Relaxed structures from a DFT study of an ordered monolayer of the amine C8H19N (R-NH2 → RNH2*, R = octyl) on bare Cu(100)

They can include metastable forms, forms that only their symmetry keeps from distorting, and reference structures, such as a clean host or a free molecule. Many lattices were held, and may come from another functional. Learned potentials proposed many of the starting structures, and made any amorphous part.

A slab (16 C, 24 Cu, 38 H and 2 N atoms), relaxed in rev-vdW-DF2 with the first 12 atoms held:
80
Lattice="5.035 0 0 0 7.5525 0 0 0 36" pbc="T T F"
Cu 1.259 1.259 1
Cu 3.776 1.259 1
Cu 1.259 3.776 1
Cu 3.776 3.776 1
Cu 1.259 6.294 1
Cu 3.776 6.294 1
Cu 0 0 2.78
Cu 2.518 0 2.78
Cu 0 2.518 2.78
Cu 2.518 2.518 2.78
Cu 0 5.035 2.78
Cu 2.518 5.035 2.78
Cu 1.269 1.273 4.617
Cu 3.758 1.272 4.625
Cu 1.245 6.282 4.618
Cu 3.797 6.282 4.622
Cu 1.259 3.777 4.657
Cu 3.778 3.779 4.652
Cu 0 0.047 6.381
Cu 5.029 2.524 6.382
Cu 2.526 5.038 6.375
Cu 2.512 7.503 6.374
Cu 2.488 2.511 6.552
Cu 0.049 5.061 6.575
H 3.655 5.493 8.551
H 2.527 1.081 8.729
N 2.766 2.079 8.657
H 3.793 2.137 8.714
N 4.659 5.298 8.701
H 0.157 7.289 9.005
H 4.734 4.374 9.138
H 2.095 3.941 9.325
C 0.215 6.334 9.565
H 1.038 2.572 9.708
C 2.097 2.893 9.681
H 1.294 6.11 9.676
H 3.513 6.742 10.776
C 4.573 6.454 10.93
H 3.793 3.079 10.999
C 2.718 2.815 11.075
H 0.192 0.913 11.414
H 2.682 1.773 11.445
H 4.556 5.459 11.417
H 2.044 4.782 11.664
C 0.209 7.456 11.87
H 1.278 7.188 11.988
C 2.044 3.754 12.075
H 0.978 3.469 12.187
H 3.52 0.24 13.138
C 4.584 7.502 13.25
H 3.78 4.039 13.329
C 2.713 3.763 13.448
H 4.577 6.481 13.679
H 0.218 1.928 13.822
H 2.708 2.738 13.867
H 2.058 5.745 14.017
C 0.232 0.9 14.232
H 1.301 0.62 14.324
C 2.052 4.72 14.438
H 0.986 4.443 14.556
H 3.561 1.183 15.537
C 4.629 0.898 15.621
H 3.787 5.026 15.694
C 2.724 4.731 15.81
H 4.638 7.42 16.026
H 0.251 2.868 16.216
H 2.736 3.703 16.22
H 2.059 6.697 16.409
C 0.289 1.835 16.61
H 1.362 1.568 16.666
C 2.049 5.667 16.812
H 0.983 5.384 16.907
C 4.713 1.792 18.01
H 3.643 2.059 17.985
H 3.773 5.923 18.124
C 2.708 5.643 18.19
H 4.792 0.783 18.446
H 2.659 4.635 18.635
H 0.181 2.494 18.694
H 2.222 6.343 18.887

A slab (16 C, 24 Cu, 38 H and 2 N atoms), relaxed in rev-vdW-DF2 with the first 12 atoms held:
80
Lattice="2.5175 7.5525 0 -5.035 0 0 0 0 36" pbc="T T F"
Cu -3.776 1.259 1
Cu -1.259 1.259 1
Cu -1.259 3.776 1
Cu 1.259 3.776 1
Cu -1.259 6.294 1
Cu 1.259 6.294 1
Cu -2.518 0 2.78
Cu 0 0 2.78
Cu -2.518 2.518 2.78
Cu 0 2.518 2.78
Cu -2.517 5.035 2.78
Cu 0 5.035 2.78
Cu -1.249 3.762 4.629
Cu 1.241 3.763 4.63
Cu -1.271 6.306 4.62
Cu 1.281 6.307 4.621
Cu -3.81 1.259 4.659
Cu -1.228 1.26 4.659
Cu -2.501 0.019 6.374
Cu -2.538 2.492 6.387
Cu -2.514 4.976 6.401
Cu 0.007 5.104 6.378
Cu -2.52 7.494 6.542
Cu -0.012 2.549 6.559
H -0.719 3.936 8.494
N -0.265 3.034 8.716
H -1.38 6.845 8.738
N -2.206 7.449 8.654
H -4.416 0.862 8.789
H -3.443 3.897 9.015
H -0.986 2.444 9.15
H 0.791 7.319 9.1
C 0.908 3.233 9.579
H 1.769 5.947 9.615
C 1.753 7.047 9.577
H -3.585 2.272 9.674
H 0.185 4.787 10.908
C -0.714 0.085 10.991
H -1.022 1.151 10.959
C 0.638 3.778 10.978
H -3.65 0.594 11.201
H -2.375 4.477 11.292
H -0.108 3.142 11.492
H 1.023 7.13 11.589
H -1.524 6.503 11.712
C -1.896 7.547 11.73
H -2.66 2.817 11.818
C -3.113 3.829 11.804
C -4.53 0.473 13.181
H 0.06 1.489 13.193
C -3.307 4.303 13.242
H 1.278 5.315 13.239
H -2.497 1.175 13.431
H -1.282 4.998 13.543
H 0.995 3.648 13.749
H 2.304 7.38 13.719
C -3.207 0.501 13.945
H -0.226 7.048 13.914
H -1.546 3.317 14.013
C -2.005 4.325 14.042
C -3.354 0.938 15.404
H -3.822 1.942 15.44
C -2.182 4.757 15.497
H -2.656 5.758 15.525
H -1.333 1.658 15.641
H -0.166 5.478 15.77
H -4.057 0.261 15.924
H -2.893 4.076 16.001
H 0.96 7.528 16.118
C -2.028 0.976 16.162
H -0.402 3.8 16.262
C -0.873 4.801 16.283
C -2.174 1.406 17.621
H -2.653 2.396 17.696
C -1.06 5.249 17.732
H -1.554 6.234 17.78
H -1.197 1.468 18.126
H -2.797 0.694 18.186
H -1.69 4.538 18.291
H -0.098 5.331 18.262

A slab (16 C, 24 Cu, 38 H and 2 N atoms), relaxed in rev-vdW-DF2 with the first 12 atoms held:
80
Lattice="-5.035 5.035 0 -2.5175 -5.035 0 0 0 36" pbc="T T F"
Cu -3.776 -1.259 1
Cu -1.259 -1.259 1
Cu -6.294 1.259 1
Cu -3.776 1.259 1
Cu -1.259 1.259 1
Cu -3.776 3.776 1
Cu -2.518 -2.517 2.78
Cu -5.035 0 2.78
Cu -2.518 0 2.78
Cu 0 0 2.78
Cu -5.035 2.518 2.78
Cu -2.518 2.518 2.78
Cu -6.275 -1.261 4.603
Cu -1.277 -1.26 4.603
Cu -6.321 1.267 4.61
Cu -3.756 1.26 4.598
Cu -3.772 -3.743 4.673
Cu -3.774 -1.296 4.662
Cu -5.035 2.517 6.318
Cu -5.027 0.04 6.367
Cu -2.519 -0.007 6.378
Cu -5.039 4.995 6.397
Cu -2.545 2.525 6.542
Cu -2.497 -2.55 6.588
H -1.283 -1.573 8.578
N -1.989 -2.305 8.75
N -2.815 2.728 8.663
H -3.788 3.047 8.755
H -4.738 -1.502 8.891
H -5.552 1.272 8.913
H -1.616 1.072 9.065
H -2.742 -1.867 9.292
H -3.336 0.821 9.304
H -7.152 0.734 9.381
C -2.52 1.545 9.488
C -6.451 1.585 9.479
C -6.127 1.834 10.952
C -2.337 1.8 10.983
H -5.357 2.626 11.037
H -4.096 -2.44 11.131
H -0.985 0.135 11.236
H -4.743 0.182 11.168
H -3.27 2.195 11.426
H -1.987 -2.805 11.469
H -6.416 -0.232 11.525
H -2.663 -0.251 11.596
C -1.894 0.536 11.722
C -5.657 0.563 11.663
C -1.627 0.748 13.211
C -5.392 0.753 13.157
H -3.384 -3.492 13.337
H -4.631 1.544 13.299
H -4.025 -0.91 13.37
H -5.281 4.134 13.43
H -6.308 1.136 13.646
H -5.702 -1.315 13.718
H -2.54 1.133 13.702
H -1.919 -1.317 13.787
C -4.938 -0.526 13.861
C -1.161 -0.521 13.923
C -4.672 -0.346 15.357
C -0.892 -0.329 15.415
H -3.296 -1.999 15.529
H -3.915 0.448 15.502
H -2.651 -4.57 15.552
H -4.553 3.052 15.6
H -4.96 -2.418 15.914
H -5.587 0.024 15.855
H -1.805 0.048 15.912
C -4.199 -1.627 16.045
H -6.218 2.639 15.99
C -5.455 3.43 16.114
C -3.904 -1.441 17.532
C -5.161 3.631 17.599
H -3.177 -0.629 17.692
H -6.953 -0.587 17.751
H -3.489 -2.357 17.982
H -4.815 -1.178 18.091
H -4.743 2.721 18.059
H -1.037 -1.138 18.155

A slab (16 C, 28 Cu, 38 H and 2 N atoms), relaxed in rev-vdW-DF2 with the first 14 atoms held:
84
Lattice="-7.5525 2.5175 0 -2.5175 -5.035 0 0 0 36" pbc="T T F"
Cu -3.776 -3.776 1
Cu -8.811 -1.259 1
Cu -6.294 -1.259 1
Cu -3.776 -1.259 1
Cu -1.259 -1.259 1
Cu -6.294 1.259 1
Cu -3.776 1.259 1
Cu -7.553 -2.517 2.78
Cu -5.035 -2.518 2.78
Cu -2.518 -2.518 2.78
Cu -7.553 0 2.78
Cu -5.035 0 2.78
Cu -2.518 0 2.78
Cu 0 0 2.78
Cu -3.797 -3.785 4.628
Cu -8.794 -1.269 4.632
Cu -6.316 -1.279 4.638
Cu -1.269 -1.251 4.628
Cu -3.756 -1.237 4.631
Cu -6.275 1.268 4.628
Cu -3.778 1.259 4.682
Cu -2.524 -5.03 6.372
Cu -4.989 -2.488 6.402
Cu -2.498 -2.549 6.399
Cu -7.566 0.04 6.43
Cu -5.081 -0.035 6.397
Cu -7.504 -2.488 6.585
Cu -2.548 -0.004 6.577
H -6.213 1.596 8.511
N -7.895 -2.857 8.68
N -2.433 -0.102 8.729
H -1.848 -0.938 8.861
H -3.352 -3.84 8.994
H -4.919 -3.066 9.044
H -8.682 -0.959 9.052
H -3.369 -0.338 9.081
H -4.657 1.551 9.055
C -4.371 -3.959 9.403
H -6.222 -0.882 9.458
C -8.179 -1.761 9.627
C -6.907 -1.221 10.262
H -8.873 -2.093 10.426
H -7.656 0.763 10.683
H -6.394 -2.04 10.803
C -4.345 -3.995 10.929
H -4.114 -1.845 11.1
H -2.599 -2.741 11.165
C -7.206 -0.085 11.238
H -5.38 -4.063 11.323
H -1.315 0.123 11.277
H -5.226 0.794 11.328
C -3.649 -2.761 11.513
H -7.98 -0.421 11.957
C -5.994 0.406 12.027
H -9.373 -2.711 12.533
H -5.527 -0.452 12.548
C -3.682 -2.704 13.041
H -6.932 -2.598 13.131
C -6.353 1.484 13.05
H -3.292 -0.578 13.203
H -1.849 -1.582 13.288
H -4.732 -2.657 13.385
H -3.279 -3.649 13.452
C -2.902 -1.524 13.624
C -7.679 -3.009 13.838
H -7.1 1.075 13.758
H -8.587 -1.109 14.299
H -4.656 1.196 14.37
C -8.075 -1.925 14.841
H -6.154 -0.9 14.941
C -2.942 -1.452 15.151
H -2.449 0.65 15.276
H -1.056 -0.426 15.391
H -8.821 -2.338 15.546
H -3.989 -1.341 15.489
H -2.589 -2.41 15.579
C -6.894 -1.353 15.622
C -2.106 -0.304 15.719
H -6.377 -2.14 16.198
H -7.215 -0.575 16.332
C -2.163 -0.213 17.242
H -4.066 -4.417 17.623
H -3.197 -0.053 17.591
H -1.797 -1.142 17.71

A slab (16 C, 28 Cu, 38 H and 2 N atoms), relaxed in rev-vdW-DF2 with the first 14 atoms held:
84
Lattice="-7.5525 2.5175 0 -2.5175 -5.035 0 0 0 36" pbc="T T F"
Cu -3.776 -3.776 1
Cu -8.811 -1.259 1
Cu -6.294 -1.259 1
Cu -3.776 -1.259 1
Cu -1.259 -1.259 1
Cu -6.294 1.259 1
Cu -3.776 1.259 1
Cu -7.553 -2.517 2.78
Cu -5.035 -2.518 2.78
Cu -2.518 -2.518 2.78
Cu -7.553 0 2.78
Cu -5.035 0 2.78
Cu -2.518 0 2.78
Cu 0 0 2.78
Cu -6.289 -1.257 4.613
Cu -3.773 1.249 4.614
Cu -6.295 1.26 4.614
Cu -3.756 -3.757 4.657
Cu -3.764 -1.275 4.663
Cu -1.285 -1.276 4.663
Cu -8.824 -1.236 4.659
Cu -7.556 -2.533 6.399
Cu -5.076 -2.496 6.429
Cu -7.505 -0.014 6.422
Cu -2.523 0.054 6.417
Cu -7.549 2.477 6.409
Cu -5.025 0.004 6.45
Cu -2.515 -2.529 6.63
N -2.567 -2.467 8.716
H -7.434 -1.503 8.813
H -2.373 -0.375 8.88
H -8.322 -2.856 8.953
H -3.561 -2.521 8.973
H -0.87 -1.301 9.03
H -2.092 -3.313 9.088
C -1.933 -1.284 9.339
N -7.992 -2.042 9.495
H -6.287 -3.138 10.241
C -7.119 -2.486 10.594
H -5.886 -0.71 10.664
C -2.035 -1.231 10.86
H -3.895 -4.208 11.094
H -7.624 2.16 11.05
H -3.081 -1.028 11.168
H -7.728 -3.097 11.286
H -1.775 -2.226 11.266
C -6.544 -1.288 11.346
C -1.089 -0.182 11.45
H -7.378 -0.613 11.618
H -4.917 -2.325 12.347
C -5.779 -1.68 12.611
H -4.603 0.135 12.796
C -1.033 -0.193 12.978
H -9.029 -2.119 13.128
H -2.614 -3.285 13.199
H -6.437 -2.299 13.252
H -0.857 -1.231 13.323
C -5.291 -0.474 13.416
H -2.015 0.106 13.392
C -2.455 -4.324 13.547
H -6.155 0.182 13.645
H -3.703 -1.479 14.489
C -4.591 -0.857 14.721
H -3.521 1.012 14.95
C -2.378 -4.34 15.073
H -7.821 -1.368 15.226
H -1.322 -2.465 15.267
H -5.266 -1.499 15.321
H -7.309 2.165 15.426
H -3.336 -3.974 15.491
C -8.778 -0.987 15.633
C -4.163 0.347 15.561
H -5.058 0.946 15.823
H -2.513 -0.617 16.568
C -3.415 -0.037 16.839
H -4.878 -3.181 17.112
C -8.725 -0.988 17.161
H -4.048 -0.718 17.44
H -7.88 -0.39 17.541
H -2.099 -3.085 17.587
H -8.617 -2.014 17.552
C -5.531 -3.862 17.683
H -6.416 -3.285 17.998
H -4.985 -4.163 18.591

A slab (16 C, 28 Cu, 38 H and 2 N atoms), relaxed in rev-vdW-DF2 with the first 14 atoms held:
84
Lattice="-7.5525 2.5175 0 -2.5175 -5.035 0 0 0 36" pbc="T T F"
Cu -3.776 -3.776 1
Cu -8.811 -1.259 1
Cu -6.294 -1.259 1
Cu -3.776 -1.259 1
Cu -1.259 -1.259 1
Cu -6.294 1.259 1
Cu -3.776 1.259 1
Cu -7.553 -2.517 2.78
Cu -5.035 -2.518 2.78
Cu -2.518 -2.518 2.78
Cu -7.553 0 2.78
Cu -5.035 0 2.78
Cu -2.518 0 2.78
Cu 0 0 2.78
Cu -3.796 -3.79 4.627
Cu -8.795 -1.268 4.628
Cu -6.309 -1.282 4.635
Cu -3.761 -1.239 4.639
Cu -1.276 -1.247 4.625
Cu -6.27 1.276 4.626
Cu -3.777 1.255 4.684
Cu -2.519 -5.034 6.386
Cu -2.504 -2.561 6.398
Cu -4.992 -2.507 6.403
Cu -5.083 -0.022 6.408
Cu -7.561 0.055 6.385
Cu -7.513 -2.536 6.588
Cu -2.543 -0.012 6.583
H -8.488 -1.324 8.523
N -7.751 -2.029 8.682
N -2.417 -0.158 8.733
H -1.454 -0.488 8.879
H -3.266 -2.042 8.98
H -6.912 -1.516 8.98
H -4.401 -0.7 9.056
H -2.471 0.811 9.067
H -6.321 1.289 9.158
C -3.401 -1.026 9.402
C -8.182 -3.022 9.68
H -4.773 1.451 10.01
H -2.246 -4.389 10.527
C -8.915 -2.437 10.887
C -3.349 -1.059 10.928
H -4.482 -2.895 11.142
H -5.468 -1.422 11.129
H -2.388 -1.494 11.265
H -3.378 -0.023 11.323
H -7.442 0.757 11.321
H -8.266 -1.702 11.404
C -4.52 -1.851 11.514
C -6.845 1.515 11.868
H -5.955 0.981 12.257
H -1.009 0.056 12.659
C -4.565 -1.858 13.043
C -7.665 2.047 13.043
H -6.714 -2.042 13.179
H -5.852 -3.587 13.251
H -3.66 -2.358 13.439
H -4.525 -0.813 13.41
H -8.691 0.191 13.458
C -5.816 -2.536 13.603
H -9.592 -2.226 13.588
C -8.096 0.946 14.011
H -7.199 0.413 14.382
H -2.256 -0.532 14.83
C -5.908 -2.512 15.129
H -8.06 -2.647 15.21
C -1.357 -1.064 15.2
H -4.717 0.827 15.302
H -5.858 -1.463 15.484
H -5.027 -3.024 15.563
H -2.366 -2.934 15.591
C -7.188 -3.16 15.658
H -0.764 -0.312 15.757
C -1.785 -2.178 16.155
H -8.436 -0.183 16.526
H -3.529 -1.168 16.988
C -7.304 -3.13 17.181
C -2.611 -1.671 17.335
H -5.723 1.439 17.526
H -7.288 -2.094 17.559
H -6.466 -3.668 17.655
H -2.039 -0.943 17.935
H -2.913 -2.491 18.004

A slab (8 C, 16 Cu, 19 H and 1 N atoms), relaxed in rev-vdW-DF2 with the first 8 atoms held:
44
Lattice="5.035 0 0 0 5.035 0 0 0 36" pbc="T T F"
Cu 1.259 1.259 1
Cu 3.776 1.259 1
Cu 1.259 3.776 1
Cu 3.776 3.776 1
Cu 0 0 2.78
Cu 2.518 0 2.78
Cu 0 2.518 2.78
Cu 2.518 2.518 2.78
Cu 1.248 1.273 4.63
Cu 3.787 1.273 4.635
Cu 1.249 3.765 4.634
Cu 3.786 3.766 4.634
Cu 0.005 0.009 6.374
Cu 2.519 0.001 6.414
Cu 2.511 2.515 6.388
Cu 0.012 2.498 6.582
H 3.93 3.442 8.596
N 4.796 2.89 8.671
H 0.51 3.551 8.912
H 1.462 0.791 9.214
H 4.028 1.04 9.271
C 4.67 1.835 9.696
C 0.991 1.271 10.095
H 1.659 2.108 10.383
H 4.158 2.223 10.6
H 2.736 4.27 10.93
H 0.212 4.487 10.983
C 0.873 0.294 11.266
C 2.21 4.78 11.763
H 2.864 0.587 12.06
H 0.361 0.797 12.11
H 1.439 2.95 12.625
H 3.972 2.844 12.738
C 2.048 3.819 12.941
C 3.367 3.325 13.532
H 1.461 4.318 13.737
H 3.963 4.193 13.876
H 2.596 1.475 14.343
H 0.095 1.37 14.518
C 3.185 2.345 14.691
C 4.509 1.867 15.283
H 2.578 2.824 15.48
H 0.059 2.714 15.678
H 4.356 1.152 16.107

A slab (8 C, 16 Cu, 19 H and 1 N atoms), relaxed in rev-vdW-DF2 with the first 8 atoms held:
44
Lattice="2.5175 5.035 0 -5.035 0 0 0 0 36" pbc="T T F"
Cu -3.776 1.259 1
Cu -1.259 1.259 1
Cu -1.259 3.776 1
Cu 1.259 3.776 1
Cu -2.518 0 2.78
Cu 0 0 2.78
Cu -2.518 2.518 2.78
Cu 0 2.518 2.78
Cu -3.791 1.25 4.642
Cu -1.246 1.248 4.641
Cu -1.279 3.787 4.639
Cu 1.275 3.785 4.641
Cu -2.516 2.479 6.425
Cu -0.006 2.557 6.397
Cu -0.001 5.03 6.398
Cu 2.496 5.002 6.575
H -3.962 0.905 8.6
N -4.836 0.362 8.652
H -0.544 1.032 8.888
H -1.662 3.49 9.208
H 0.878 3.48 9.24
C -2.222 4.328 9.667
C 1.44 3.853 10.12
H -1.646 4.673 10.547
H 0.87 4.718 10.516
H -2.984 1.883 10.779
H -0.446 1.948 11.043
C -3.484 2.778 11.203
C 0.217 2.366 11.825
H -2.814 3.141 12.007
H -0.3 3.269 12.205
H -4.108 0.471 12.596
H -1.595 0.474 12.76
C 0.37 1.355 12.963
C -0.959 0.897 13.561
H -4.036 1.795 13.76
H -1.509 1.775 13.952
H -2.763 4.025 14.289
H -0.258 3.995 14.488
C 1.717 4.9 14.68
C 0.382 4.443 15.265
H -0.169 0.29 15.481
H -2.689 0.257 15.697
H 0.52 3.693 16.061

A slab (8 C, 16 Cu, 19 H and 1 N atoms), relaxed in rev-vdW-DF2 with the first 8 atoms held:
44
Lattice="2.5175 5.035 0 -5.035 0 0 0 0 36" pbc="T T F"
Cu -3.776 1.259 1
Cu -1.259 1.259 1
Cu -1.259 3.776 1
Cu 1.259 3.776 1
Cu -2.518 0 2.78
Cu 0 0 2.78
Cu -2.518 2.518 2.78
Cu 0 2.518 2.78
Cu -3.794 1.251 4.636
Cu -1.239 1.25 4.643
Cu -1.271 3.785 4.64
Cu 1.273 3.786 4.645
Cu -2.518 0.004 6.385
Cu -2.519 2.481 6.399
Cu -0.001 2.55 6.429
Cu -0.015 0.026 6.576
H -1.741 3.895 8.626
N -2.259 4.781 8.673
H -4.115 0.464 8.988
H 0.788 4.223 8.981
H -1.428 1.703 9.26
C 1.606 4.676 9.574
C -1.323 1.005 10.116
H 1.82 3.993 10.421
H -2.327 0.908 10.572
H 0.644 1.713 10.728
H -0.869 3.664 11.01
C -0.362 1.562 11.169
C -0.82 2.881 11.792
H -0.235 0.809 11.971
H -1.853 2.761 12.173
H 1.124 3.439 12.564
H -2.865 0.432 12.776
C 0.084 3.35 12.934
C -0.342 4.681 13.555
H 0.107 2.571 13.72
H -1.387 4.598 13.911
H -0.923 0.161 14.363
H -2.361 2.233 14.562
C -1.969 0.09 14.716
C -2.394 1.43 15.317
H 0.544 4.344 15.499
H -3.427 1.381 15.702
H -1.741 1.727 16.153
